Relaxed structures from a DFT study of the aqueous cleavage of the Sb-O bond of Sb(OH)2-OSb(OH)2 (a cluster model of the native oxide of a III-V compound of Sb) by water; 3 further explicit waters

They can include metastable forms and fragments. Learned potentials proposed many of the starting structures.

The reactants' complex (12 H, 9 O and 2 Sb atoms, singlet), relaxed in B3LYP-D4 in a continuum of water:
23
pbc="F F F"
O 0.548 -0.328 2.204
Sb -0.427 1.444 2.378
O -2.068 0.696 3.262
O -1.174 1.35 0.514
Sb -2.151 -0.126 -0.439
O -0.958 -1.599 0.235
O -3.343 -0.585 1.14
O 1.238 -1.822 -1.419
O 0.375 0.173 -3.156
O 1.02 1.876 -1.115
O 2.499 -0.034 0.334
H 0.013 -0.92 1.617
H -2.594 0.176 2.609
H -0.2 -1.751 -0.389
H -4.243 -0.24 1.014
H 0.963 -1.196 -2.129
H 1.813 -1.276 -0.838
H 0.927 0.36 -3.93
H 0.616 0.867 -2.489
H 1.663 1.304 -0.643
H 0.204 1.791 -0.568
H 1.882 -0.13 1.107
H 3.396 -0.028 0.7

The products' complex (12 H, 9 O and 2 Sb atoms, singlet), relaxed in B3LYP-D4 in a continuum of water:
23
pbc="F F F"
O -0.797 0.351 3.142
Sb -1.228 -1.411 2.234
O 0.673 -1.676 1.574
O -1.695 -0.478 0.543
Sb 1.571 2.02 0.339
O 1.296 1.89 2.307
O 2.003 0.081 -0.006
O 0.921 -0.579 -2.473
O -0.596 1.67 -2.786
O -0.415 1.811 -0.023
O -1.301 -2.025 -1.665
H -0.842 0.277 4.11
H 1.207 -2.216 2.181
H 0.544 1.302 2.576
H 1.515 -0.539 0.597
H 0.171 -1.17 -2.227
H 1.353 -0.365 -1.61
H -0.002 0.874 -2.77
H -0.084 2.361 -3.233
H -1.174 0.364 0.381
H -0.564 1.863 -1
H -1.473 -1.492 -0.846
H -1.086 -2.913 -1.344

An intermediate (12 H, 9 O and 2 Sb atoms, singlet), relaxed in B3LYP-D4 in a continuum of water:
23
pbc="F F F"
O 1.748 -0.791 1.284
Sb 2.937 -1.273 -0.239
O 1.358 -1.946 -1.325
O 2.722 0.621 -0.955
Sb 0.47 1.926 -1.224
O -0.364 0.152 -1.692
O 0.539 1.547 0.777
O -2.29 1.537 1.316
O -2.136 -0.967 0.115
O -0.361 -2.464 1.669
O -1.484 2.582 -1.096
H 1.276 0.079 1.124
H 1.639 -2.52 -2.058
H 0.293 -0.587 -1.661
H 0.438 -1.884 1.574
H -0.372 1.535 1.149
H -2.338 0.602 1.005
H -1.531 -0.565 -0.556
H -1.545 -1.523 0.674
H 3.289 0.793 -1.725
H -0.586 -2.429 2.611
H -2.174 2.035 0.472
H -1.529 3.542 -1.241

An intermediate (12 H, 9 O and 2 Sb atoms, singlet), relaxed in B3LYP-D4 in a continuum of water:
23
pbc="F F F"
O 0.181 -1.355 1.916
Sb 0.115 0.662 2.111
O -1.662 0.719 3.046
O -0.667 0.939 0.284
Sb -2.204 0.045 -0.657
O -1.961 -1.786 0.19
O -3.444 0.343 0.964
O 1.767 -1.697 -0.36
O -0.192 -0.989 -2.105
O 1.097 2.115 -1.356
O 3.219 0.663 -0.439
H -0.621 -1.646 1.416
H -2.385 0.566 2.386
H -1.572 -2.405 -0.45
H -3.973 1.148 0.84
H 1.279 -1.632 0.494
H 0.543 -1.254 -1.487
H 0.169 -0.248 -2.617
H 2.513 1.253 -0.807
H 1.116 3.059 -1.139
H 0.406 1.721 -0.756
H 3.931 0.677 -1.097
H 2.346 -0.898 -0.375

An intermediate (12 H, 9 O and 2 Sb atoms, singlet), relaxed in B3LYP-D4 in a continuum of water:
23
pbc="F F F"
O -1.394 -1.58 0.028
Sb -0.441 -1.815 1.986
O -1.488 -0.278 2.7
O 1.103 -0.798 1.37
Sb 1.279 1.198 0.441
O 0.118 1.766 2.023
O 0.759 3.209 -0.224
O -0.15 -3.377 -1.454
O -0.282 0.552 -0.734
O -1.502 2.96 -1.555
O 2.206 -2.349 -0.564
H -1.017 -0.683 -0.336
H -1.01 0.566 2.476
H -0.144 2.694 1.903
H -0.668 3.204 -1.053
H -0.211 -3.238 -2.411
H -1.027 -2.287 -0.593
H 1.478 3.555 -0.776
H -0.828 1.296 -1.077
H 0.759 -3.068 -1.199
H -2.234 3.23 -0.98
H 1.868 -1.784 0.184
H 2.826 -2.972 -0.156
